Relaxed structures from a DFT study of a neutral Ga atom on Si's site in clean Si(001)-2×1, strained by −1.5% in its plane

They can include metastable forms and reference structures, such as a clean host or a free molecule. Learned potentials proposed many of the starting structures, and made any amorphous part.

A slab (GaH32Si223, net moment 0.8 μB), relaxed in r2SCAN+rVV10 with the first 64 atoms held:
256
Lattice="15.1441 0 0 0 15.1441 0 0 0 32.5" pbc="T T F"
H 1.122 1.893 6
H 2.664 1.893 6
H 4.908 1.893 6
H 6.45 1.893 6
H 8.694 1.893 6
H 10.236 1.893 6
H 12.48 1.893 6
H 14.022 1.893 6
H 1.122 5.679 6
H 2.664 5.679 6
H 4.908 5.679 6
H 6.45 5.679 6
H 8.694 5.679 6
H 10.236 5.679 6
H 12.48 5.679 6
H 14.022 5.679 6
H 1.122 9.465 6
H 2.664 9.465 6
H 4.908 9.465 6
H 6.45 9.465 6
H 8.694 9.465 6
H 10.236 9.465 6
H 12.48 9.465 6
H 14.022 9.465 6
H 1.122 13.251 6
H 2.664 13.251 6
H 4.908 13.251 6
H 6.45 13.251 6
H 8.694 13.251 6
H 10.236 13.251 6
H 12.48 13.251 6
H 14.022 13.251 6
Si 0 1.893 6.98
Si 3.786 1.893 6.98
Si 7.572 1.893 6.98
Si 11.358 1.893 6.98
Si 0 5.679 6.98
Si 3.786 5.679 6.98
Si 7.572 5.679 6.98
Si 11.358 5.679 6.98
Si 0 9.465 6.98
Si 3.786 9.465 6.98
Si 7.572 9.465 6.98
Si 11.358 9.465 6.98
Si 0 13.251 6.98
Si 3.786 13.251 6.98
Si 7.572 13.251 6.98
Si 11.358 13.251 6.98
Si 0 0 8.354
Si 3.786 0 8.354
Si 7.572 0 8.354
Si 11.358 0 8.354
Si 0 3.786 8.354
Si 3.786 3.786 8.354
Si 7.572 3.786 8.354
Si 11.358 3.786 8.354
Si 0 7.572 8.354
Si 3.786 7.572 8.354
Si 7.572 7.572 8.354
Si 11.358 7.572 8.354
Si 0 11.358 8.354
Si 3.786 11.358 8.354
Si 7.572 11.358 8.354
Si 11.358 11.358 8.354
Si 1.893 0 9.723
Si 5.679 0 9.729
Si 9.465 0 9.723
Si 13.251 0 9.727
Si 1.893 3.786 9.723
Si 5.679 3.786 9.73
Si 9.465 3.786 9.723
Si 13.251 3.786 9.73
Si 1.893 7.572 9.723
Si 5.679 7.572 9.73
Si 9.465 7.572 9.723
Si 13.251 7.572 9.73
Si 1.893 11.359 9.723
Si 5.679 11.358 9.73
Si 9.465 11.358 9.723
Si 13.251 11.359 9.73
Si 1.894 1.893 11.094
Si 5.68 1.892 11.106
Si 9.465 1.892 11.094
Si 13.252 1.891 11.104
Si 1.894 5.679 11.094
Si 5.68 5.679 11.107
Si 9.465 5.679 11.094
Si 13.252 5.679 11.106
Si 1.894 9.466 11.094
Si 5.679 9.465 11.107
Si 9.465 9.465 11.094
Si 13.251 9.465 11.106
Si 1.894 13.252 11.094
Si 5.679 13.252 11.107
Si 9.465 13.252 11.094
Si 13.251 13.254 11.104
Si 0.007 1.891 12.472
Si 3.78 1.894 12.475
Si 7.579 1.892 12.475
Si 11.353 1.892 12.472
Si 0.008 5.68 12.475
Si 3.779 5.681 12.476
Si 7.58 5.679 12.476
Si 11.351 5.68 12.475
Si 0.008 9.465 12.474
Si 3.778 9.466 12.475
Si 7.58 9.464 12.475
Si 11.351 9.466 12.475
Si 0.006 13.255 12.472
Si 3.779 13.253 12.475
Si 7.579 13.251 12.475
Si 11.352 13.254 12.473
Si 0.008 3.783 13.845
Si 3.772 3.787 13.85
Si 7.581 3.785 13.849
Si 11.346 3.784 13.845
Si 0.018 7.573 13.849
Si 11.349 7.573 13.849
Si 0.005 11.362 13.844
Si 3.77 11.36 13.85
Si 7.579 11.357 13.85
Si 11.343 11.362 13.846
Si 0.02 0 13.851
Si 3.78 0.001 13.851
Si 7.589 -0.001 13.852
Si 11.35 0.001 13.851
Si 3.779 7.574 13.851
Si 7.589 7.572 13.851
Si 5.685 0 15.203
Si 13.259 0.002 15.199
Si 1.885 3.784 15.243
Si 5.676 3.79 15.202
Si 9.465 3.783 15.243
Si 13.248 3.789 15.198
Si 5.684 7.573 15.204
Si 13.257 7.574 15.2
Si 1.883 11.364 15.242
Si 5.673 11.354 15.203
Si 9.462 11.361 15.244
Si 13.246 11.359 15.198
Si 1.902 0.002 15.253
Si 9.471 0 15.252
Si 1.899 7.574 15.252
Si 9.47 7.574 15.252
Si 1.901 1.897 16.637
Si 5.683 1.896 16.565
Si 9.465 1.895 16.636
Si 13.256 1.897 16.563
Si 1.894 5.673 16.626
Si 5.681 5.68 16.57
Si 9.469 5.672 16.626
Si 13.253 5.681 16.565
Si 1.89 9.476 16.627
Si 5.678 9.463 16.573
Si 9.464 9.472 16.63
Si 13.249 9.466 16.565
Si 5.681 13.248 16.566
Si 9.463 13.249 16.635
Si 1.9 13.251 16.636
Si 13.254 13.251 16.563
Si 3.831 1.902 17.981
Si 7.536 1.898 17.98
Si 11.397 1.898 17.97
Si 15.114 1.899 17.973
Si 3.812 5.687 17.971
Si 7.548 5.69 17.972
Si 11.394 5.683 17.974
Si 15.111 5.687 17.974
Si 3.808 9.461 17.972
Si 7.543 9.456 17.977
Si 11.391 9.465 17.975
Si 15.108 9.466 17.973
Si 3.828 13.244 17.98
Si 7.535 13.247 17.98
Si 11.396 13.247 17.969
Si 15.113 13.253 17.971
Si 3.832 0.002 19.346
Si 11.393 -0.001 19.335
Si 15.071 0.003 19.343
Si 7.537 3.796 19.348
Si 11.441 3.791 19.347
Si 15.12 3.794 19.347
Si 3.813 7.572 19.336
Si 7.49 7.569 19.345
Si 11.438 11.357 19.349
Si 15.118 11.359 19.346
Si 7.492 -0.001 19.351
Si 3.884 3.799 19.355
Si 11.385 7.574 19.355
Si 15.056 7.576 19.355
Si 3.881 11.349 19.358
Si 7.533 11.351 19.353
Si 1.877 0.003 20.598
Si 9.444 0 20.6
Si 1.932 3.797 20.608
Si 9.493 3.792 20.604
Si 1.865 7.581 20.595
Si 9.427 7.572 20.603
Si 1.928 11.36 20.607
Si 9.491 11.356 20.607
Si 5.654 0.001 20.842
Si 13.222 0.001 20.815
Si 13.287 3.79 20.825
Si 13.214 7.577 20.827
Si 13.286 11.362 20.825
Si 5.719 3.792 20.854
Ga 5.633 7.58 20.868
Si 5.717 11.361 20.858
Si 1.898 1.898 21.948
Si 9.474 1.894 21.945
Si 1.909 5.692 21.963
Si 9.457 5.68 21.966
Si 1.91 9.466 21.963
Si 9.451 9.465 21.965
Si 1.901 13.257 21.953
Si 9.472 13.252 21.953
Si 5.694 1.892 22.245
Si 13.252 1.89 22.227
Si 13.245 5.684 22.237
Si 13.248 9.469 22.24
Si 13.256 13.259 22.232
Si 5.691 5.657 22.285
Si 5.679 9.493 22.289
Si 5.687 13.257 22.252
Si 0.098 1.773 23.488
Si 7.694 1.795 23.506
Si 3.693 2.001 23.504
Si 11.267 2.005 23.497
Si 3.704 5.573 23.529
Si 11.258 5.565 23.508
Si 0.092 5.789 23.5
Si 7.671 5.772 23.544
Si 0.098 9.367 23.5
Si 7.666 9.39 23.541
Si 3.692 9.614 23.538
Si 11.257 9.582 23.504
Si 3.687 13.146 23.518
Si 11.27 13.146 23.501
Si 0.103 13.37 23.495
Si 7.688 13.366 23.514
Si 2.786 0.003 24.242
Si 10.376 0.003 24.246
Si 0.956 3.779 24.244
Si 2.818 7.59 24.247
Si 8.606 3.788 24.271
Si 10.38 7.574 24.254
Si 0.98 11.37 24.255
Si 8.595 11.372 24.279
Si 0.574 0.003 24.999
Si 8.168 0.01 25.001
Si 3.162 3.782 24.975
Si 10.821 3.777 25.01
Si 0.597 7.578 24.962
Si 8.173 7.581 24.994
Si 3.176 11.381 25.028
Si 10.814 11.37 25.001

A slab (GaH32Si223, net moment 1 μB), relaxed in r2SCAN+rVV10 with the first 64 atoms held:
256
Lattice="15.1441 0 0 0 15.1441 0 0 0 32.5" pbc="T T F"
H 1.122 1.893 6
H 2.664 1.893 6
H 4.908 1.893 6
H 6.45 1.893 6
H 8.694 1.893 6
H 10.236 1.893 6
H 12.48 1.893 6
H 14.022 1.893 6
H 1.122 5.679 6
H 2.664 5.679 6
H 4.908 5.679 6
H 6.45 5.679 6
H 8.694 5.679 6
H 10.236 5.679 6
H 12.48 5.679 6
H 14.022 5.679 6
H 1.122 9.465 6
H 2.664 9.465 6
H 4.908 9.465 6
H 6.45 9.465 6
H 8.694 9.465 6
H 10.236 9.465 6
H 12.48 9.465 6
H 14.022 9.465 6
H 1.122 13.251 6
H 2.664 13.251 6
H 4.908 13.251 6
H 6.45 13.251 6
H 8.694 13.251 6
H 10.236 13.251 6
H 12.48 13.251 6
H 14.022 13.251 6
Si 0 1.893 6.98
Si 3.786 1.893 6.98
Si 7.572 1.893 6.98
Si 11.358 1.893 6.98
Si 0 5.679 6.98
Si 3.786 5.679 6.98
Si 7.572 5.679 6.98
Si 11.358 5.679 6.98
Si 0 9.465 6.98
Si 3.786 9.465 6.98
Si 7.572 9.465 6.98
Si 11.358 9.465 6.98
Si 0 13.251 6.98
Si 3.786 13.251 6.98
Si 7.572 13.251 6.98
Si 11.358 13.251 6.98
Si 0 0 8.354
Si 3.786 0 8.354
Si 7.572 0 8.354
Si 11.358 0 8.354
Si 0 3.786 8.354
Si 3.786 3.786 8.354
Si 7.572 3.786 8.354
Si 11.358 3.786 8.354
Si 0 7.572 8.354
Si 3.786 7.572 8.354
Si 7.572 7.572 8.354
Si 11.358 7.572 8.354
Si 0 11.358 8.354
Si 3.786 11.358 8.354
Si 7.572 11.358 8.354
Si 11.358 11.358 8.354
Si 1.893 0.004 9.722
Si 5.68 0 9.73
Si 9.465 0.001 9.723
Si 13.25 0 9.73
Si 1.893 3.785 9.722
Si 5.679 3.785 9.73
Si 9.465 3.786 9.722
Si 13.25 3.785 9.73
Si 1.893 7.573 9.721
Si 5.68 7.572 9.729
Si 9.465 7.572 9.722
Si 13.251 7.572 9.729
Si 1.893 11.358 9.723
Si 5.679 11.357 9.73
Si 9.465 11.358 9.723
Si 13.251 11.357 9.73
Si 1.893 1.896 11.097
Si 5.682 1.893 11.108
Si 9.465 1.894 11.094
Si 13.248 1.893 11.107
Si 1.893 5.679 11.088
Si 5.681 5.679 11.105
Si 9.465 5.679 11.091
Si 13.249 5.679 11.104
Si 1.893 9.464 11.093
Si 5.68 9.463 11.106
Si 9.465 9.464 11.093
Si 13.25 9.463 11.106
Si 1.893 13.255 11.09
Si 5.681 13.25 11.107
Si 9.465 13.252 11.093
Si 13.25 13.251 11.107
Si 0.004 1.894 12.475
Si 3.782 1.894 12.476
Si 7.582 1.896 12.478
Si 11.348 1.897 12.478
Si 0.007 5.678 12.467
Si 3.778 5.679 12.467
Si 7.581 5.68 12.473
Si 11.348 5.68 12.473
Si 0.007 9.461 12.472
Si 3.779 9.461 12.473
Si 7.581 9.462 12.475
Si 11.349 9.463 12.475
Si 0.009 13.253 12.47
Si 3.778 13.253 12.47
Si 7.582 13.251 12.475
Si 11.348 13.251 12.475
Si 0.008 0 13.848
Si 3.772 0 13.849
Si 7.583 0.001 13.85
Si 11.34 0.001 13.849
Si 0.009 3.79 13.845
Si 3.783 3.792 13.846
Si 0.008 7.565 13.846
Si 3.771 7.566 13.846
Si 0.019 11.357 13.84
Si 3.774 11.358 13.84
Si 7.592 11.355 13.848
Si 11.347 11.356 13.848
Si 7.593 3.791 13.852
Si 11.344 3.792 13.852
Si 7.583 7.569 13.851
Si 11.339 7.57 13.851
Si 5.677 0.007 15.2
Si 13.245 0.005 15.197
Si 1.896 3.778 15.232
Si 5.688 3.804 15.199
Si 13.25 3.803 15.2
Si 1.889 7.557 15.243
Si 5.675 7.566 15.198
Si 13.246 7.567 15.196
Si 1.897 11.345 15.242
Si 5.68 11.36 15.185
Si 13.26 11.361 15.187
Si 1.889 15.135 15.247
Si 9.46 0.004 15.252
Si 9.469 3.802 15.261
Si 9.461 7.569 15.256
Si 9.47 11.35 15.254
Si 5.672 9.468 16.545
Si 13.258 9.467 16.545
Si 1.893 1.89 16.621
Si 5.679 1.91 16.555
Si 9.464 1.902 16.633
Si 13.249 1.906 16.553
Si 1.892 5.659 16.623
Si 5.698 5.687 16.585
Si 13.232 5.689 16.582
Si 1.893 9.448 16.625
Si 9.466 9.457 16.644
Si 1.891 13.235 16.626
Si 5.68 13.249 16.553
Si 9.467 13.248 16.631
Si 13.252 13.251 16.554
Si 9.464 5.691 16.663
Si 3.82 1.892 17.96
Si 7.531 1.93 17.967
Si 11.397 1.921 17.966
Si 15.108 1.887 17.958
Si 3.819 5.652 17.963
Si 7.547 5.716 18.024
Si 11.383 5.718 18.02
Si 15.109 5.655 17.964
Si 3.822 9.436 17.961
Si 15.108 9.439 17.962
Si 7.517 9.455 17.96
Si 11.415 9.455 17.961
Si 3.824 13.232 17.961
Si 15.106 13.231 17.966
Si 7.535 13.253 17.966
Si 11.398 13.255 17.966
Si 7.521 0.023 19.31
Si 11.446 0.019 19.32
Si 15.062 3.767 19.347
Si 3.849 7.537 19.333
Si 15.128 7.541 19.335
Si 3.815 11.33 19.328
Si 7.481 11.345 19.328
Si 11.409 11.348 19.326
Si 15.063 11.328 19.334
Si 3.852 15.135 19.318
Si 15.112 15.134 19.322
Si 3.826 3.77 19.355
Si 7.511 3.806 19.38
Si 11.382 3.803 19.368
Si 7.525 7.628 19.404
Si 11.456 7.627 19.403
Si 9.482 0.106 20.541
Si 1.865 3.773 20.605
Si 1.921 7.549 20.599
Si 1.866 11.34 20.594
Si 9.441 11.419 20.557
Si 1.915 15.135 20.588
Si 9.449 3.861 20.664
Ga 9.496 7.628 20.726
Si 5.691 -0.001 20.79
Si 5.656 3.766 20.849
Si 13.222 3.759 20.835
Si 5.669 7.508 20.816
Si 13.32 7.52 20.821
Si 5.645 11.317 20.812
Si 13.226 11.316 20.823
Si 13.288 15.136 20.802
Si 9.49 13.35 21.827
Si 1.89 9.446 21.943
Si 1.888 13.239 21.934
Si 1.891 1.876 21.951
Si 9.473 1.93 21.967
Si 1.893 5.663 21.961
Si 9.449 5.706 22.097
Si 5.679 1.855 22.245
Si 13.246 1.86 22.245
Si 5.608 9.4 22.204
Si 13.291 9.4 22.226
Si 5.618 13.235 22.171
Si 13.278 13.232 22.192
Si 5.701 5.64 22.287
Si 13.244 5.635 22.263
Si 9.489 9.844 22.269
Si 7.651 13.17 23.324
Si 11.249 13.301 23.365
Si 11.258 1.696 23.517
Si 3.682 1.752 23.506
Si 7.675 1.922 23.514
Si 0.099 1.977 23.504
Si 0.099 5.532 23.516
Si 3.686 5.761 23.513
Si 7.546 9.175 23.517
Si 3.659 9.312 23.519
Si 0.117 9.543 23.506
Si 0.102 13.116 23.492
Si 3.668 13.346 23.495
Si 7.671 5.444 23.602
Si 11.276 5.664 23.586
Si 11.377 9.087 23.577
Si 10.668 11.179 24.164
Si 2.792 11.333 24.237
Si 0.992 15.118 24.242
Si 8.623 15.071 24.212
Si 10.357 3.676 24.303
Si 2.792 3.757 24.253
Si 0.991 7.532 24.26
Si 8.381 11.169 24.262
Si 8.445 7.376 24.636
Si 0.582 3.751 25.008
Si 3.201 7.534 25.021
Si 0.582 11.337 24.992
Si 10.821 15.004 24.982
Si 3.203 15.118 25.007
Si 8.132 3.641 25.077
Si 10.795 7.417 25.109

A slab (GaH32Si223, net moment 1 μB), relaxed in r2SCAN+rVV10 with the first 64 atoms held:
256
Lattice="15.1441 0 0 0 15.1441 0 0 0 32.5" pbc="T T F"
H 1.122 1.893 6
H 2.664 1.893 6
H 4.908 1.893 6
H 6.45 1.893 6
H 8.694 1.893 6
H 10.236 1.893 6
H 12.48 1.893 6
H 14.022 1.893 6
H 1.122 5.679 6
H 2.664 5.679 6
H 4.908 5.679 6
H 6.45 5.679 6
H 8.694 5.679 6
H 10.236 5.679 6
H 12.48 5.679 6
H 14.022 5.679 6
H 1.122 9.465 6
H 2.664 9.465 6
H 4.908 9.465 6
H 6.45 9.465 6
H 8.694 9.465 6
H 10.236 9.465 6
H 12.48 9.465 6
H 14.022 9.465 6
H 1.122 13.251 6
H 2.664 13.251 6
H 4.908 13.251 6
H 6.45 13.251 6
H 8.694 13.251 6
H 10.236 13.251 6
H 12.48 13.251 6
H 14.022 13.251 6
Si 0 1.893 6.98
Si 3.786 1.893 6.98
Si 7.572 1.893 6.98
Si 11.358 1.893 6.98
Si 0 5.679 6.98
Si 3.786 5.679 6.98
Si 7.572 5.679 6.98
Si 11.358 5.679 6.98
Si 0 9.465 6.98
Si 3.786 9.465 6.98
Si 7.572 9.465 6.98
Si 11.358 9.465 6.98
Si 0 13.251 6.98
Si 3.786 13.251 6.98
Si 7.572 13.251 6.98
Si 11.358 13.251 6.98
Si 0 0 8.354
Si 3.786 0 8.354
Si 7.572 0 8.354
Si 11.358 0 8.354
Si 0 3.786 8.354
Si 3.786 3.786 8.354
Si 7.572 3.786 8.354
Si 11.358 3.786 8.354
Si 0 7.572 8.354
Si 3.786 7.572 8.354
Si 7.572 7.572 8.354
Si 11.358 7.572 8.354
Si 0 11.358 8.354
Si 3.786 11.358 8.354
Si 7.572 11.358 8.354
Si 11.358 11.358 8.354
Si 5.68 0.001 9.73
Si 9.465 0 9.723
Si 13.25 0.001 9.73
Si 1.893 3.785 9.723
Si 5.68 3.786 9.73
Si 9.465 3.786 9.723
Si 13.251 3.787 9.73
Si 1.893 7.571 9.721
Si 5.679 7.572 9.729
Si 9.465 7.572 9.722
Si 13.251 7.572 9.729
Si 1.893 11.358 9.722
Si 5.68 11.359 9.729
Si 9.465 11.358 9.722
Si 13.251 11.359 9.73
Si 1.892 15.142 9.721
Si 1.893 1.889 11.091
Si 5.681 1.894 11.107
Si 9.465 1.892 11.093
Si 13.25 1.894 11.107
Si 1.893 5.679 11.093
Si 5.68 5.68 11.106
Si 9.465 5.679 11.093
Si 13.25 5.68 11.106
Si 1.894 9.465 11.09
Si 5.681 9.466 11.105
Si 9.465 9.465 11.092
Si 13.249 9.466 11.105
Si 1.891 13.25 11.094
Si 5.681 13.252 11.106
Si 9.465 13.251 11.093
Si 13.249 13.252 11.107
Si 0.008 1.891 12.472
Si 3.778 1.89 12.472
Si 7.582 1.893 12.475
Si 11.349 1.894 12.476
Si 0.007 5.681 12.473
Si 3.779 5.681 12.472
Si 7.581 5.68 12.475
Si 11.349 5.681 12.475
Si 0.008 9.465 12.468
Si 3.779 9.466 12.47
Si 7.581 9.464 12.473
Si 11.349 9.464 12.474
Si 7.582 13.249 12.476
Si 11.349 13.25 12.475
Si 0.005 13.251 12.475
Si 3.78 13.253 12.471
Si 0.016 0 13.849
Si 3.782 -0.001 13.85
Si 7.592 -0.001 13.849
Si 11.349 -0.001 13.85
Si 0.009 3.785 13.843
Si 3.767 3.785 13.841
Si 7.583 3.787 13.849
Si 11.338 3.788 13.849
Si 0.015 7.576 13.846
Si 3.779 7.575 13.846
Si 7.591 7.573 13.849
Si 0.004 11.354 13.845
Si 3.772 11.36 13.841
Si 11.338 11.356 13.85
Si 11.347 7.574 13.851
Si 7.584 11.354 13.85
Si 1.9 0.008 15.246
Si 1.888 3.797 15.244
Si 5.67 3.78 15.188
Si 13.248 3.783 15.19
Si 1.897 7.584 15.243
Si 5.684 7.572 15.196
Si 13.255 7.574 15.197
Si 13.242 11.344 15.197
Si 1.888 11.368 15.235
Si 5.675 11.352 15.192
Si 5.69 15.136 15.201
Si 13.255 15.138 15.199
Si 9.46 3.794 15.255
Si 9.469 7.573 15.254
Si 9.461 11.347 15.257
Si 9.471 15.141 15.253
Si 5.676 5.671 16.549
Si 1.897 1.906 16.627
Si 5.682 1.89 16.557
Si 9.466 1.895 16.633
Si 13.249 1.892 16.557
Si 1.891 5.694 16.627
Si 9.462 5.686 16.646
Si 13.252 5.676 16.551
Si 1.892 9.483 16.622
Si 5.683 9.464 16.562
Si 13.233 9.458 16.575
Si 5.691 13.238 16.564
Si 9.468 13.244 16.635
Si 13.255 13.237 16.556
Si 1.896 13.256 16.624
Si 9.464 9.457 16.653
Si 3.827 1.911 17.967
Si 7.536 1.887 17.971
Si 11.395 1.89 17.973
Si 15.109 1.907 17.961
Si 3.821 5.701 17.961
Si 7.518 5.684 17.969
Si 11.406 5.691 17.968
Si 15.104 5.704 17.964
Si 7.53 9.441 17.986
Si 11.384 9.428 18.009
Si 3.819 9.486 17.961
Si 15.107 9.488 17.959
Si 7.546 13.226 17.984
Si 11.402 13.223 17.968
Si 3.826 13.257 17.961
Si 15.112 13.259 17.964
Si 3.822 0.009 19.327
Si 15.074 0.013 19.33
Si 3.87 3.813 19.335
Si 7.536 3.786 19.338
Si 11.447 3.797 19.335
Si 15.117 3.807 19.328
Si 3.794 7.599 19.334
Si 15.065 7.605 19.335
Si 3.874 11.374 19.345
Si 15.114 11.373 19.346
Si 7.499 15.131 19.339
Si 11.409 15.123 19.325
Si 7.45 7.55 19.362
Si 11.377 7.532 19.399
Si 7.559 11.327 19.37
Si 11.437 11.337 19.364
Si 1.874 0.009 20.592
Si 9.499 3.7 20.586
Si 1.922 3.8 20.593
Si 1.854 7.59 20.595
Si 1.927 11.37 20.602
Si 9.459 15.04 20.577
Ga 9.383 7.465 20.692
Si 9.508 11.258 20.653
Si 5.647 0.011 20.81
Si 13.235 0.012 20.809
Si 5.709 3.82 20.822
Si 13.291 3.816 20.811
Si 5.608 7.618 20.811
Si 13.237 7.624 20.813
Si 5.715 11.382 20.834
Si 13.287 11.383 20.835
Si 9.477 1.786 21.896
Si 1.904 1.904 21.939
Si 1.888 5.694 21.941
Si 1.89 9.477 21.955
Si 9.467 13.178 21.964
Si 1.898 13.265 21.95
Si 9.416 5.422 22.13
Si 9.477 9.39 22.083
Si 5.663 1.914 22.203
Si 13.291 1.916 22.204
Si 5.64 5.736 22.219
Si 13.305 5.731 22.198
Si 5.685 13.281 22.244
Si 13.256 13.284 22.243
Si 5.672 9.5 22.254
Si 13.241 9.506 22.264
Si 7.687 1.86 23.39
Si 11.294 2.035 23.433
Si 0.119 1.801 23.495
Si 3.691 2.03 23.497
Si 3.666 5.599 23.498
Si 0.113 5.824 23.513
Si 11.331 5.793 23.459
Si 0.101 9.383 23.51
Si 3.679 9.61 23.516
Si 3.689 13.166 23.504
Si 11.257 13.219 23.505
Si 0.107 13.392 23.506
Si 7.674 13.448 23.513
Si 7.553 5.988 23.58
Si 7.644 9.48 23.57
Si 11.299 9.749 23.617
Si 8.387 3.955 24.133
Si 2.799 0.028 24.243
Si 10.348 0.085 24.214
Si 0.996 3.812 24.239
Si 10.358 7.76 24.23
Si 2.785 7.607 24.251
Si 0.995 11.388 24.252
Si 8.563 11.467 24.3
Si 10.661 3.921 24.679
Si 0.588 0.028 25.005
Si 8.142 0.13 24.975
Si 3.207 3.812 24.994
Si 0.576 7.605 25.012
Si 3.204 11.392 25.009
Si 8.158 7.709 25.062
Si 10.791 11.519 25.105
